Relaxed structures from a DFT study of the aqueous cleavage of the Si-H bond of SiH(SiH3)2-H (a cluster model of silicon) by HF with H3O⁺; 3 further explicit waters, its parts already together

They can include metastable forms and fragments. Learned potentials proposed many of the starting structures.

The reactants' complex (1 F, 18 H, 4 O and 3 Si atoms, charge +1, singlet), relaxed in B3LYP-D4 in a continuum of water:
26
pbc="F F F"
Si -2.908 0.42 0.195
Si -1.096 1.207 -1.074
Si -0.225 3.163 -0.112
H -1.556 1.49 -2.462
F -0.695 -2.001 1.567
O 2.58 0.035 0.201
O 1.915 -2.004 -1.469
O -0.305 -2.803 -0.808
O 0.732 -0.207 2.149
H -2.58 0.429 1.644
H -4.079 1.313 -0.019
H -3.295 -0.96 -0.202
H -0.029 0.177 -1.147
H 0.945 3.673 -0.877
H -1.262 4.227 -0.068
H 0.214 2.877 1.281
H -0.059 -1.166 1.825
H 3.476 -0.031 0.571
H 2.567 0.88 -0.279
H 2.206 -1.269 -0.866
H 0.692 -2.444 -1.105
H 2.576 -2.71 -1.376
H -0.494 -2.479 0.132
H -0.968 -2.397 -1.395
H 1.401 -0.049 1.427
H 0.245 0.625 2.264

The products' complex (1 F, 18 H, 4 O and 3 Si atoms, charge +1, singlet), relaxed in B3LYP-D4 in a continuum of water:
26
pbc="F F F"
Si 2.306 0.692 0.581
Si 1.647 0.95 -1.662
Si 1.401 -1.085 -2.815
H -1.993 -0.27 -2.509
F 0.167 1.713 -1.66
O -1.05 1.558 2.402
O -1.854 1.04 0.069
O -0.654 -1.123 2.913
O -1.608 -1.448 0.349
H 1.464 -0.333 1.245
H 3.723 0.242 0.589
H 2.19 1.981 1.308
H 2.545 1.885 -2.387
H 0.868 -0.862 -4.183
H 0.48 -1.975 -2.063
H 2.74 -1.724 -2.898
H -0.903 0.636 2.728
H -1.727 1.941 2.982
H -2.235 -0.319 -3.228
H -0.931 -1.831 -0.232
H -1.763 -0.005 0.098
H -1.542 1.349 1.018
H -1.125 -1.564 3.638
H 0.282 -1.347 3.042
H -1.226 -1.472 1.261
H -1.202 1.372 -0.586
